Relaxed structures from a DFT study of an adlayer of CHC on Si-terminated C54-TiSi2(111)

They can include metastable forms and reference structures, such as a clean host or a free molecule. Learned potentials proposed many of the starting structures, and made any amorphous part.

A slab (C2HSi48Ti24), relaxed in rev-vdW-DF2 with the first 30 atoms held:
75
Lattice="11.8869 0 0 -3.2621 11.4608 0 0 0 25" pbc="T T F"
Si 0.07 2.651 6
Si 6.014 2.651 6
Si 2.945 6.471 6
Si 8.889 6.471 6
Si -0.123 10.292 6
Si 5.82 10.292 6
Si 3.042 1.896 6.934
Si 8.986 1.896 6.934
Si -0.026 5.716 6.934
Si 5.917 5.716 6.934
Si 2.849 9.536 6.934
Si 8.792 9.536 6.934
Ti 5.072 0.384 7.256
Ti 11.016 0.384 7.256
Ti 2.004 4.204 7.256
Ti 7.947 4.204 7.256
Ti -1.065 8.024 7.256
Ti 4.879 8.024 7.256
Ti -0.968 3.448 8.19
Ti 4.975 3.448 8.19
Ti 1.907 7.269 8.19
Ti 7.85 7.269 8.19
Ti -1.162 11.089 8.19
Ti 4.782 11.089 8.19
Si 1.062 1.936 8.512
Si 7.005 1.936 8.512
Si 3.937 5.757 8.512
Si 9.88 5.757 8.512
Si 0.868 9.577 8.512
Si 6.812 9.577 8.512
Si 6.858 5.024 9.445
Si -2.117 8.854 9.437
Si 4.003 1.195 9.46
Si 9.942 1.207 9.452
Si 0.931 5.032 9.464
Si 3.816 8.855 9.463
Si 2.908 3.429 9.726
Si 8.856 3.451 9.71
Si 5.794 7.276 9.714
Si 2.739 11.085 9.734
Si 8.67 11.108 9.725
Si -0.149 7.275 9.754
Si -0.054 2.707 10.537
Si 5.872 2.695 10.542
Si 2.82 6.533 10.532
Si 8.758 6.459 10.545
Si -0.239 10.339 10.547
Si 5.733 10.38 10.67
Ti 1.999 1.198 11.104
Ti 7.902 1.195 11.052
Ti 4.819 4.979 11.092
Ti 7.812 8.814 11.087
Ti -1.064 5.026 11.176
Ti 1.826 8.837 11.151
Ti 4.991 0.398 11.916
Ti 10.87 0.416 11.909
Ti 7.819 4.24 11.895
Ti 1.873 4.275 11.899
Ti -1.337 8.064 11.901
Ti 4.842 8.062 11.94
Si 9.758 2.692 12.222
Si 6.647 6.408 12.178
Si 3.84 2.714 12.253
Si 0.727 6.605 12.292
Si 3.845 10.386 12.258
Si -2.291 10.477 12.254
Si 0.207 2.607 12.895
Si 6.192 2.57 12.899
Si 3.068 6.466 12.889
Si 0.015 10.197 12.907
Si 9.088 6.144 12.99
C 6.952 8.128 13.013
Si 6.279 9.939 13.132
C 8.402 7.978 13.242
H 8.826 8.608 14.042

A slab (C2HSi48Ti24), relaxed in rev-vdW-DF2 with the first 30 atoms held:
75
Lattice="11.8869 0 0 -3.2621 11.4608 0 0 0 25" pbc="T T F"
Si 0.07 2.651 6
Si 6.014 2.651 6
Si 2.945 6.471 6
Si 8.889 6.471 6
Si -0.123 10.292 6
Si 5.82 10.292 6
Si 3.042 1.896 6.934
Si 8.986 1.896 6.934
Si -0.026 5.716 6.934
Si 5.917 5.716 6.934
Si 2.849 9.536 6.934
Si 8.792 9.536 6.934
Ti 5.072 0.384 7.256
Ti 11.016 0.384 7.256
Ti 2.004 4.204 7.256
Ti 7.947 4.204 7.256
Ti -1.065 8.024 7.256
Ti 4.879 8.024 7.256
Ti -0.968 3.448 8.19
Ti 4.975 3.448 8.19
Ti 1.907 7.269 8.19
Ti 7.85 7.269 8.19
Ti -1.162 11.089 8.19
Ti 4.782 11.089 8.19
Si 1.062 1.936 8.512
Si 7.005 1.936 8.512
Si 3.937 5.757 8.512
Si 9.88 5.757 8.512
Si 0.868 9.577 8.512
Si 6.812 9.577 8.512
Si 3.996 1.215 9.45
Si 9.934 1.193 9.463
Si 0.932 5.042 9.46
Si 6.883 5.029 9.456
Si -2.145 8.851 9.451
Si 3.808 8.854 9.47
Si 8.872 3.444 9.731
Si 2.904 3.461 9.716
Si -0.167 7.278 9.703
Si 5.806 7.255 9.71
Si 8.678 11.091 9.727
Si 2.733 11.089 9.77
Si 5.905 2.689 10.535
Si 8.764 6.516 10.537
Si 5.687 10.308 10.519
Si -0.071 2.69 10.55
Si 2.841 6.518 10.596
Si -0.229 10.363 10.558
Ti 1.976 1.185 11.109
Ti 7.936 1.165 11.148
Ti -1.093 4.995 11.111
Ti 4.878 4.998 11.127
Ti 7.755 8.819 11.133
Ti 1.809 8.816 11.156
Ti 10.898 0.449 11.883
Ti 4.911 0.476 11.902
Ti 1.864 4.253 11.915
Ti 7.82 4.26 11.891
Ti -1.198 8.076 11.889
Ti 4.743 8.097 11.879
Si 0.785 6.546 12.149
Si 3.823 2.727 12.2
Si -2.292 10.389 12.247
Si 9.772 2.74 12.261
Si 6.676 6.545 12.272
Si 3.529 10.454 12.707
Si 0.232 2.588 12.916
Si 6.144 2.636 12.902
Si 9.008 6.436 12.896
C 2.911 8.68 12.939
Si 0.048 10.218 12.924
Si 5.943 10.31 12.861
Si 3.19 6.016 13.086
C 3.502 7.707 13.764
H 4.082 7.906 14.672

A slab (C2HSi48Ti24), relaxed in rev-vdW-DF2 with the first 30 atoms held:
75
Lattice="11.8869 0 0 -3.2621 11.4608 0 0 0 25" pbc="T T F"
Si 0.07 2.651 6
Si 6.014 2.651 6
Si 2.945 6.471 6
Si 8.889 6.471 6
Si -0.123 10.292 6
Si 5.82 10.292 6
Si 3.042 1.896 6.934
Si 8.986 1.896 6.934
Si -0.026 5.716 6.934
Si 5.917 5.716 6.934
Si 2.849 9.536 6.934
Si 8.792 9.536 6.934
Ti 5.072 0.384 7.256
Ti 11.016 0.384 7.256
Ti 2.004 4.204 7.256
Ti 7.947 4.204 7.256
Ti -1.065 8.024 7.256
Ti 4.879 8.024 7.256
Ti -0.968 3.448 8.19
Ti 4.975 3.448 8.19
Ti 1.907 7.269 8.19
Ti 7.85 7.269 8.19
Ti -1.162 11.089 8.19
Ti 4.782 11.089 8.19
Si 1.062 1.936 8.512
Si 7.005 1.936 8.512
Si 3.937 5.757 8.512
Si 9.88 5.757 8.512
Si 0.868 9.577 8.512
Si 6.812 9.577 8.512
Si 3.995 1.224 9.446
Si -2.124 8.844 9.449
Si 9.95 1.209 9.469
Si 0.924 5.025 9.453
Si 6.862 5.032 9.453
Si 3.805 8.85 9.456
Si 2.922 3.46 9.723
Si 8.881 3.453 9.749
Si -0.152 7.262 9.729
Si 5.796 7.277 9.719
Si 2.728 11.109 9.75
Si 8.669 11.075 9.729
Si -0.051 2.685 10.54
Si 2.818 6.52 10.536
Si 8.781 6.509 10.536
Si -0.254 10.335 10.531
Si 5.9 2.728 10.621
Si 5.693 10.346 10.573
Ti 2.004 1.181 11.138
Ti -1.063 4.991 11.136
Ti 4.853 5.029 11.107
Ti 1.777 8.814 11.111
Ti 7.759 8.808 11.08
Ti 7.918 1.167 11.244
Ti 4.952 0.482 11.921
Ti 10.874 0.456 11.891
Ti 1.867 4.265 11.895
Ti 7.795 4.272 11.884
Ti -1.199 8.09 11.892
Ti 4.784 8.071 11.905
Si 3.869 2.779 12.217
Si 6.713 6.562 12.233
Si 9.721 2.745 12.329
Si 0.754 6.572 12.261
Si 3.65 10.243 12.315
Si -2.344 10.378 12.276
Si 0.181 2.635 12.894
Si 3.088 6.438 12.895
Si 9.038 6.42 12.898
Si 6.131 10.116 12.909
Si -0.002 10.279 12.888
C 6.852 0.454 13.053
Si 6.218 2.786 13.163
C 6.096 1.144 13.983
H 5.6 0.766 14.881

A slab (C2HSi48Ti24), relaxed in rev-vdW-DF2 with the first 30 atoms held:
75
Lattice="11.8869 0 0 -3.2621 11.4608 0 0 0 25" pbc="T T F"
Si 0.07 2.651 6
Si 6.014 2.651 6
Si 2.945 6.471 6
Si 8.889 6.471 6
Si -0.123 10.292 6
Si 5.82 10.292 6
Si 3.042 1.896 6.934
Si 8.986 1.896 6.934
Si -0.026 5.716 6.934
Si 5.917 5.716 6.934
Si 2.849 9.536 6.934
Si 8.792 9.536 6.934
Ti 5.072 0.384 7.256
Ti 11.016 0.384 7.256
Ti 2.004 4.204 7.256
Ti 7.947 4.204 7.256
Ti -1.065 8.024 7.256
Ti 4.879 8.024 7.256
Ti -0.968 3.448 8.19
Ti 4.975 3.448 8.19
Ti 1.907 7.269 8.19
Ti 7.85 7.269 8.19
Ti -1.162 11.089 8.19
Ti 4.782 11.089 8.19
Si 1.062 1.936 8.512
Si 7.005 1.936 8.512
Si 3.937 5.757 8.512
Si 9.88 5.757 8.512
Si 0.868 9.577 8.512
Si 6.812 9.577 8.512
Si 0.93 5.036 9.448
Si 3.806 8.856 9.449
Si 3.995 1.207 9.461
Si 9.943 1.206 9.455
Si 6.872 5.022 9.479
Si -2.144 8.843 9.455
Si 8.871 3.453 9.737
Si -0.145 7.27 9.724
Si 5.812 7.264 9.745
Si 2.731 11.095 9.709
Si 8.652 11.076 9.717
Si 2.923 3.465 9.768
Si -0.035 2.728 10.544
Si 5.896 2.691 10.493
Si 8.766 6.51 10.537
Si -0.252 10.338 10.534
Si 5.7 10.339 10.535
Si 2.847 6.568 10.644
Ti 1.962 1.154 11.07
Ti 7.939 1.187 11.123
Ti -1.073 5.022 11.123
Ti 7.744 8.816 11.127
Ti 1.78 8.862 11.069
Ti 4.829 4.961 11.277
Ti 4.962 0.416 11.879
Ti 10.894 0.443 11.896
Ti 1.877 4.265 11.949
Ti 7.818 4.279 11.899
Ti -1.174 8.064 11.897
Ti 4.754 8.121 11.859
Si 9.773 2.759 12.25
Si 0.881 6.614 12.229
Si -2.297 10.371 12.238
Si 3.635 10.374 12.233
Si 6.645 6.563 12.325
Si 3.657 2.439 12.573
Si 6.158 2.578 12.802
Si 0.22 2.575 12.902
Si 9.002 6.456 12.891
Si 0.048 10.22 12.891
Si 5.973 10.254 12.895
Si 3.308 6.484 13.132
C 3.637 4.694 13.262
C 3.132 3.582 13.9
H 2.691 3.514 14.897

A slab (C2HSi48Ti24), relaxed in rev-vdW-DF2 with the first 30 atoms held:
75
Lattice="11.8869 0 0 -3.2621 11.4608 0 0 0 25" pbc="T T F"
Si 0.07 2.651 6
Si 6.014 2.651 6
Si 2.945 6.471 6
Si 8.889 6.471 6
Si -0.123 10.292 6
Si 5.82 10.292 6
Si 3.042 1.896 6.934
Si 8.986 1.896 6.934
Si -0.026 5.716 6.934
Si 5.917 5.716 6.934
Si 2.849 9.536 6.934
Si 8.792 9.536 6.934
Ti 5.072 0.384 7.256
Ti 11.016 0.384 7.256
Ti 2.004 4.204 7.256
Ti 7.947 4.204 7.256
Ti -1.065 8.024 7.256
Ti 4.879 8.024 7.256
Ti -0.968 3.448 8.19
Ti 4.975 3.448 8.19
Ti 1.907 7.269 8.19
Ti 7.85 7.269 8.19
Ti -1.162 11.089 8.19
Ti 4.782 11.089 8.19
Si 1.062 1.936 8.512
Si 7.005 1.936 8.512
Si 3.937 5.757 8.512
Si 9.88 5.757 8.512
Si 0.868 9.577 8.512
Si 6.812 9.577 8.512
Si 4.004 1.211 9.44
Si 6.853 5.045 9.447
Si 9.966 1.227 9.472
Si 0.935 5.037 9.452
Si -2.148 8.842 9.453
Si 3.804 8.853 9.455
Si 8.848 3.442 9.724
Si 2.923 3.454 9.719
Si -0.145 7.289 9.721
Si 5.796 7.287 9.736
Si 2.722 11.1 9.72
Si 8.686 11.09 9.734
Si 0.029 2.745 10.527
Si 2.814 6.533 10.535
Si 8.757 6.517 10.521
Si 5.71 10.36 10.544
Si -0.257 10.325 10.552
Si 5.895 2.722 10.669
Ti 1.998 1.174 11.093
Ti -1.077 5.023 11.123
Ti 4.83 5.021 11.09
Ti 1.804 8.826 11.122
Ti 7.737 8.809 11.147
Ti 7.944 1.226 11.19
Ti 4.89 0.394 11.881
Ti 10.927 0.427 11.903
Ti 7.819 4.244 11.919
Ti 1.891 4.259 11.896
Ti -1.199 8.074 11.891
Ti 4.73 8.091 11.899
Si 3.89 2.754 12.208
Si 9.921 2.783 12.2
Si 0.76 6.567 12.249
Si 6.651 6.53 12.262
Si -2.294 10.368 12.264
Si 3.624 10.385 12.264
Si 0.344 2.509 12.924
Si 3.093 6.418 12.893
Si 8.986 6.456 12.872
Si 0.04 10.191 12.925
Si 5.96 10.245 12.909
C 8.289 2.4 12.982
Si 6.162 1.973 13.213
C 7.44 3.017 13.93
H 7.675 3.559 14.847

A slab (C8H4Si48Ti24), relaxed in rev-vdW-DF2 with the first 30 atoms held:
84
Lattice="11.8869 0 0 -3.2621 11.4608 0 0 0 25" pbc="T T F"
Si 0.07 2.651 6
Si 6.014 2.651 6
Si 2.945 6.471 6
Si 8.889 6.471 6
Si -0.123 10.292 6
Si 5.82 10.292 6
Si 3.042 1.896 6.934
Si 8.986 1.896 6.934
Si -0.026 5.716 6.934
Si 5.917 5.716 6.934
Si 2.849 9.536 6.934
Si 8.792 9.536 6.934
Ti 5.072 0.384 7.256
Ti 11.016 0.384 7.256
Ti 2.004 4.204 7.256
Ti 7.947 4.204 7.256
Ti -1.065 8.024 7.256
Ti 4.879 8.024 7.256
Ti -0.968 3.448 8.19
Ti 4.975 3.448 8.19
Ti 1.907 7.269 8.19
Ti 7.85 7.269 8.19
Ti -1.162 11.089 8.19
Ti 4.782 11.089 8.19
Si 1.062 1.936 8.512
Si 7.005 1.936 8.512
Si 3.937 5.757 8.512
Si 9.88 5.757 8.512
Si 0.868 9.577 8.512
Si 6.812 9.577 8.512
Si 4.034 1.203 9.416
Si 0.946 5.011 9.438
Si 6.845 5 9.449
Si -2.171 8.846 9.439
Si 9.982 1.213 9.486
Si 3.795 8.829 9.48
Si 2.919 3.438 9.743
Si 8.856 3.431 9.692
Si -0.147 7.285 9.739
Si 5.798 7.269 9.725
Si 2.736 11.09 9.72
Si 8.659 11.086 9.737
Si 2.782 6.492 10.489
Si 5.685 10.333 10.54
Si -0.046 2.655 10.645
Si 8.749 6.531 10.556
Si -0.249 10.285 10.585
Si 5.888 2.689 10.668
Ti 2.043 1.128 10.947
Ti -1.082 5.03 10.932
Ti 7.959 1.176 11.09
Ti 4.827 5.007 11.099
Ti 7.706 8.808 11.114
Ti 1.755 8.793 11.297
Ti 4.868 0.463 11.867
Ti 7.944 4.12 11.919
Ti 1.768 4.275 11.926
Ti 4.756 8.04 11.917
Ti 10.96 0.492 11.981
Ti -1.184 7.959 11.97
Si 6.717 6.474 12.209
Si -2.285 10.284 12.226
Si 3.62 10.399 12.252
Si 3.997 2.904 12.552
Si 10.469 3.073 12.576
C 8.819 2.264 12.795
Si 2.813 6.544 12.78
Si 9.087 6.253 12.906
Si 5.961 10.242 12.895
C 3.043 1.307 12.967
Si 0.065 10.105 13.029
Si 6.267 2.257 13.091
Si 0.078 5.844 13.111
C 0.703 8.394 13.138
Si 1.114 1.644 13.239
C -0.136 4.072 13.609
C 3.703 0.263 13.754
C 7.892 2.687 13.802
C 1.06 3.365 13.918
C 0.074 7.453 13.961
H 1.82 3.805 14.58
H 4.154 0.428 14.738
H 8.146 3.15 14.762
H -0.38 7.672 14.933

A slab (C8H4Si48Ti24), relaxed in rev-vdW-DF2 with the first 30 atoms held:
84
Lattice="11.8869 0 0 -3.2621 11.4608 0 0 0 25" pbc="T T F"
Si 0.07 2.651 6
Si 6.014 2.651 6
Si 2.945 6.471 6
Si 8.889 6.471 6
Si -0.123 10.292 6
Si 5.82 10.292 6
Si 3.042 1.896 6.934
Si 8.986 1.896 6.934
Si -0.026 5.716 6.934
Si 5.917 5.716 6.934
Si 2.849 9.536 6.934
Si 8.792 9.536 6.934
Ti 5.072 0.384 7.256
Ti 11.016 0.384 7.256
Ti 2.004 4.204 7.256
Ti 7.947 4.204 7.256
Ti -1.065 8.024 7.256
Ti 4.879 8.024 7.256
Ti -0.968 3.448 8.19
Ti 4.975 3.448 8.19
Ti 1.907 7.269 8.19
Ti 7.85 7.269 8.19
Ti -1.162 11.089 8.19
Ti 4.782 11.089 8.19
Si 1.062 1.936 8.512
Si 7.005 1.936 8.512
Si 3.937 5.757 8.512
Si 9.88 5.757 8.512
Si 0.868 9.577 8.512
Si 6.812 9.577 8.512
Si 4.017 1.19 9.436
Si 0.957 5.007 9.412
Si -2.172 8.851 9.44
Si 9.97 1.232 9.483
Si 6.855 4.998 9.468
Si 3.811 8.828 9.466
Si 2.907 3.423 9.723
Si 8.852 3.446 9.688
Si -0.133 7.287 9.725
Si 5.811 7.262 9.726
Si 2.724 11.068 9.732
Si 8.647 11.108 9.748
Si 2.78 6.456 10.493
Si 5.694 10.355 10.53
Si -0.037 2.677 10.623
Si 5.865 2.681 10.573
Si 8.756 6.542 10.632
Si -0.24 10.273 10.627
Ti -1.089 5.047 10.824
Ti 2.008 1.086 10.973
Ti 7.682 8.808 11.082
Ti 7.95 1.178 11.179
Ti 4.859 5.024 11.189
Ti 1.812 8.779 11.202
Ti 4.832 0.407 11.932
Ti 1.783 4.235 11.898
Ti 4.781 8.028 11.88
Ti 10.941 0.605 12.01
Ti 8.062 4.079 11.989
Ti -1.126 7.912 11.955
Si 6.827 6.504 12.23
Si -2.279 10.251 12.172
Si 3.636 10.392 12.212
Si 3.729 2.727 12.428
C 9.164 2.193 12.603
Si 10.626 3.305 12.611
Si 6.198 2.479 12.897
Si 0.2 5.982 12.925
Si 2.912 6.309 12.851
Si 5.972 10.246 12.883
Si 9.296 6.116 12.976
C 3.023 1.123 13.137
C 0.77 8.102 13.13
Si 0.017 9.84 13.118
Si 1.189 1.724 13.3
C 7.987 2.09 13.36
C 2.174 7.975 13.403
C 0.053 4.214 13.652
C 3.693 0.016 13.808
C 1.187 3.449 14.008
H 2.668 8.625 14.134
H 7.991 1.711 14.396
H 1.964 3.843 14.673
H 4.221 0.144 14.759

A slab (C8H4Si48Ti24), relaxed in rev-vdW-DF2 with the first 30 atoms held:
84
Lattice="11.8869 0 0 -3.2621 11.4608 0 0 0 25" pbc="T T F"
Si 0.07 2.651 6
Si 6.014 2.651 6
Si 2.945 6.471 6
Si 8.889 6.471 6
Si -0.123 10.292 6
Si 5.82 10.292 6
Si 3.042 1.896 6.934
Si 8.986 1.896 6.934
Si -0.026 5.716 6.934
Si 5.917 5.716 6.934
Si 2.849 9.536 6.934
Si 8.792 9.536 6.934
Ti 5.072 0.384 7.256
Ti 11.016 0.384 7.256
Ti 2.004 4.204 7.256
Ti 7.947 4.204 7.256
Ti -1.065 8.024 7.256
Ti 4.879 8.024 7.256
Ti -0.968 3.448 8.19
Ti 4.975 3.448 8.19
Ti 1.907 7.269 8.19
Ti 7.85 7.269 8.19
Ti -1.162 11.089 8.19
Ti 4.782 11.089 8.19
Si 1.062 1.936 8.512
Si 7.005 1.936 8.512
Si 3.937 5.757 8.512
Si 9.88 5.757 8.512
Si 0.868 9.577 8.512
Si 6.812 9.577 8.512
Si 4.015 1.201 9.425
Si 9.95 1.221 9.449
Si 6.865 5.002 9.419
Si -2.144 8.847 9.427
Si 0.933 5.056 9.451
Si 3.809 8.853 9.461
Si 2.898 3.468 9.682
Si 8.881 3.469 9.716
Si -0.146 7.291 9.717
Si 5.788 7.272 9.714
Si 2.708 11.072 9.719
Si 8.642 11.116 9.726
Si 8.768 6.489 10.547
Si -0.249 10.293 10.536
Si -0.026 2.724 10.631
Si 5.931 2.666 10.652
Si 2.868 6.58 10.661
Si 5.753 10.368 10.681
Ti 7.928 1.165 11.01
Ti 2.017 1.139 11.055
Ti 4.88 4.966 11.085
Ti -1.063 5.084 11.114
Ti 7.768 8.777 11.086
Ti 1.807 8.875 11.121
Ti 4.925 0.399 11.934
Ti 1.948 4.204 11.942
Ti -1.241 8.01 11.915
Ti 10.891 0.451 12.005
Si 3.821 2.655 11.958
Ti 7.882 4.062 11.964
Ti 4.855 7.998 11.97
Si -2.31 10.305 12.039
Si 6.734 6.39 12.07
Si 0.966 6.542 12.241
Si 3.84 10.356 12.255
Si 10.419 2.977 12.495
C 8.793 2.07 12.715
Si 9.119 6.1 12.983
C 6.943 8.079 13.042
Si 0.144 9.901 12.96
C 1.271 0.445 13.057
C 3.945 4.27 13.06
Si 3.342 6.115 13.124
C 2.717 0.261 13.25
Si 0.736 2.251 13.21
Si 6.264 9.89 13.164
Si 6.137 2.332 13.303
C 8.38 7.923 13.283
C 5.296 4.047 13.5
C 7.936 2.594 13.736
H 3.18 0.905 14.017
H 8.821 8.565 14.061
H 5.758 4.783 14.178
H 8.293 2.974 14.705

A slab (C8H4Si48Ti24), relaxed in rev-vdW-DF2 with the first 30 atoms held:
84
Lattice="11.8869 0 0 -3.2621 11.4608 0 0 0 25" pbc="T T F"
Si 0.07 2.651 6
Si 6.014 2.651 6
Si 2.945 6.471 6
Si 8.889 6.471 6
Si -0.123 10.292 6
Si 5.82 10.292 6
Si 3.042 1.896 6.934
Si 8.986 1.896 6.934
Si -0.026 5.716 6.934
Si 5.917 5.716 6.934
Si 2.849 9.536 6.934
Si 8.792 9.536 6.934
Ti 5.072 0.384 7.256
Ti 11.016 0.384 7.256
Ti 2.004 4.204 7.256
Ti 7.947 4.204 7.256
Ti -1.065 8.024 7.256
Ti 4.879 8.024 7.256
Ti -0.968 3.448 8.19
Ti 4.975 3.448 8.19
Ti 1.907 7.269 8.19
Ti 7.85 7.269 8.19
Ti -1.162 11.089 8.19
Ti 4.782 11.089 8.19
Si 1.062 1.936 8.512
Si 7.005 1.936 8.512
Si 3.937 5.757 8.512
Si 9.88 5.757 8.512
Si 0.868 9.577 8.512
Si 6.812 9.577 8.512
Si 4.019 1.214 9.436
Si 0.903 5.038 9.424
Si 6.867 5.015 9.45
Si 3.84 8.838 9.431
Si 9.96 1.2 9.457
Si -2.159 8.855 9.466
Si 8.868 3.45 9.709
Si 2.905 3.482 9.69
Si -0.168 7.297 9.684
Si 5.81 7.267 9.748
Si 2.694 11.044 9.709
Si 8.662 11.088 9.765
Si 8.754 6.545 10.534
Si 5.681 10.309 10.53
Si -0.062 2.684 10.624
Si 5.922 2.69 10.649
Si 2.838 6.476 10.606
Si -0.203 10.237 10.681
Ti 7.936 1.155 11.037
Ti -1.108 5.051 11.036
Ti 1.853 8.751 10.967
Ti 2.015 1.095 11.119
Ti 7.712 8.81 11.137
Ti 4.89 4.989 11.166
Ti 4.908 0.473 11.912
Ti 7.895 4.109 11.944
Ti 1.836 4.18 11.912
Ti -1.139 8.033 11.913
Ti 4.629 8.07 11.942
Ti 10.818 0.469 11.95
Si 3.777 2.715 11.988
Si 0.822 6.479 12.139
Si 6.7 6.561 12.224
Si -2.232 10.364 12.215
Si 10.299 3.031 12.461
C 2.869 0.229 12.715
C 8.705 2.118 12.737
Si 3.529 10.426 12.676
Si 9.016 6.384 12.894
Si 5.937 10.189 12.88
Si 0.605 2.207 13.057
Si 3.113 6.021 13.073
C 2.743 8.773 13.128
C 3.871 4.302 13.154
Si 0.845 9.296 13.194
Si 6.06 2.445 13.312
C 5.207 4.109 13.618
C 0.492 11.132 13.637
C 7.845 2.658 13.745
C 3.446 7.666 13.794
H 5.673 4.872 14.261
H 8.207 3.106 14.684
H 0.507 11.443 14.688
H 3.952 7.801 14.756

A slab (C12H6Si48Ti24), relaxed in rev-vdW-DF2 with the first 30 atoms held:
90
Lattice="11.8869 0 0 -3.2621 11.4608 0 0 0 25" pbc="T T F"
Si 0.07 2.651 6
Si 6.014 2.651 6
Si 2.945 6.471 6
Si 8.889 6.471 6
Si -0.123 10.292 6
Si 5.82 10.292 6
Si 3.042 1.896 6.934
Si 8.986 1.896 6.934
Si -0.026 5.716 6.934
Si 5.917 5.716 6.934
Si 2.849 9.536 6.934
Si 8.792 9.536 6.934
Ti 5.072 0.384 7.256
Ti 11.016 0.384 7.256
Ti 2.004 4.204 7.256
Ti 7.947 4.204 7.256
Ti -1.065 8.024 7.256
Ti 4.879 8.024 7.256
Ti -0.968 3.448 8.19
Ti 4.975 3.448 8.19
Ti 1.907 7.269 8.19
Ti 7.85 7.269 8.19
Ti -1.162 11.089 8.19
Ti 4.782 11.089 8.19
Si 1.062 1.936 8.512
Si 7.005 1.936 8.512
Si 3.937 5.757 8.512
Si 9.88 5.757 8.512
Si 0.868 9.577 8.512
Si 6.812 9.577 8.512
Si 4.044 1.237 9.428
Si 3.81 8.859 9.414
Si 9.97 1.187 9.465
Si 0.891 5.028 9.474
Si 6.826 5.028 9.465
Si -2.11 8.838 9.463
Si 8.853 3.409 9.707
Si 2.908 3.463 9.706
Si 5.776 7.277 9.723
Si 8.679 11.054 9.669
Si -0.139 7.293 9.825
Si 2.708 11.092 9.761
Si 2.799 6.47 10.535
Si 8.729 6.49 10.46
Si 5.698 10.286 10.539
Si -0.07 2.668 10.56
Si -0.218 10.346 10.609
Si 5.904 2.651 10.654
Ti 1.97 1.217 10.867
Ti 1.864 8.835 10.982
Ti 7.953 1.148 11.098
Ti -1.133 4.974 11.146
Ti 4.774 4.923 11.203
Ti 7.721 8.734 11.175
Ti 11.081 0.175 11.933
Ti 4.768 0.524 11.933
Ti 1.767 4.083 11.943
Ti 7.864 4.234 11.879
Ti 4.561 8.125 11.895
Ti -1.185 8.295 12.002
Si 6.509 6.539 12.143
Si 9.905 2.617 12.181
C 8.983 9.613 12.619
Si 3.49 10.539 12.591
Si -1.584 10.881 12.607
Si 8.91 6.543 12.798
C 8.235 2.326 12.864
Si 5.86 10.297 12.902
Si 0.469 1.957 13.049
Si 3.087 2.129 13.032
C -0.182 4.646 13.041
Si 2.641 6.304 12.955
Si 0.214 6.452 12.968
Si 5.567 2.875 13.116
C 3.42 4.553 13.075
C 2.752 8.884 13.092
C 8.689 8.402 13.293
Si 0.871 9.387 13.259
C 2.979 0.345 13.641
C 4.722 4.463 13.562
C 7.325 2.947 13.72
C 3.424 7.753 13.73
C 0.436 3.657 13.802
C 0.878 11.084 13.997
H 5.179 5.197 14.238
H 8.296 8.406 14.322
H 4.89 0.021 14.691
H 7.588 3.387 14.692
H 3.902 7.788 14.715
H 0.856 3.827 14.802

A slab (C12H6Si48Ti24), relaxed in rev-vdW-DF2 with the first 30 atoms held:
90
Lattice="11.8869 0 0 -3.2621 11.4608 0 0 0 25" pbc="T T F"
Si 0.07 2.651 6
Si 6.014 2.651 6
Si 2.945 6.471 6
Si 8.889 6.471 6
Si -0.123 10.292 6
Si 5.82 10.292 6
Si 3.042 1.896 6.934
Si 8.986 1.896 6.934
Si -0.026 5.716 6.934
Si 5.917 5.716 6.934
Si 2.849 9.536 6.934
Si 8.792 9.536 6.934
Ti 5.072 0.384 7.256
Ti 11.016 0.384 7.256
Ti 2.004 4.204 7.256
Ti 7.947 4.204 7.256
Ti -1.065 8.024 7.256
Ti 4.879 8.024 7.256
Ti -0.968 3.448 8.19
Ti 4.975 3.448 8.19
Ti 1.907 7.269 8.19
Ti 7.85 7.269 8.19
Ti -1.162 11.089 8.19
Ti 4.782 11.089 8.19
Si 1.062 1.936 8.512
Si 7.005 1.936 8.512
Si 3.937 5.757 8.512
Si 9.88 5.757 8.512
Si 0.868 9.577 8.512
Si 6.812 9.577 8.512
Si 9.979 1.191 9.444
Si 0.933 5.053 9.442
Si 3.794 8.842 9.382
Si 3.985 1.215 9.457
Si 6.873 5.016 9.477
Si -2.131 8.837 9.468
Si 2.928 3.466 9.639
Si 8.883 3.453 9.694
Si -0.144 7.278 9.691
Si 2.694 11.127 9.678
Si 5.788 7.27 9.769
Si 8.705 11.091 9.789
Si 8.757 6.482 10.52
Si 5.936 2.642 10.633
Si -0.073 2.753 10.633
Si 2.797 6.469 10.604
Si 5.709 10.307 10.573
Si -0.278 10.4 10.674
Ti 1.796 8.842 11.032
Ti 8.049 1.194 11.147
Ti -1.073 5.047 11.082
Ti 1.883 1.244 11.222
Ti 4.909 4.949 11.178
Ti 7.728 8.797 11.165
Ti 2.003 4.323 11.788
Ti 4.932 0.373 11.927
Ti 7.858 4.227 11.896
Ti -1.058 7.977 11.93
Ti 4.557 8.073 11.857
Ti 10.82 0.331 11.971
Si 3.671 10.364 11.957
Si 3.904 2.664 12.088
Si 9.989 2.876 12.305
Si -2.244 10.114 12.453
Si 0.543 6.189 12.734
C 5.925 4.6 12.924
Si 6.366 6.472 12.851
Si 8.777 6.632 12.86
C 0.922 8.076 12.881
C 7.327 0.395 13.101
C 0.879 0.996 13.087
Si 6.418 2.017 13.144
Si 6.182 9.762 13.102
Si 0.289 9.937 13.069
Si 0.405 2.798 13.189
C 2.345 8.069 13.225
C 8.767 0.158 13.28
Si 3.302 6.438 13.529
C -2.838 11.313 13.729
C 6.651 3.726 13.77
C 1.796 5.316 13.848
C 5.043 7.24 13.936
H 2.629 8.854 13.94
C 1.699 3.909 13.992
H 9.233 0.794 14.056
C 5.109 8.638 14.135
H 2.45 3.349 14.567
H 7.136 4.003 14.711
H 4.368 9.158 14.757
H 8.68 11.199 14.756
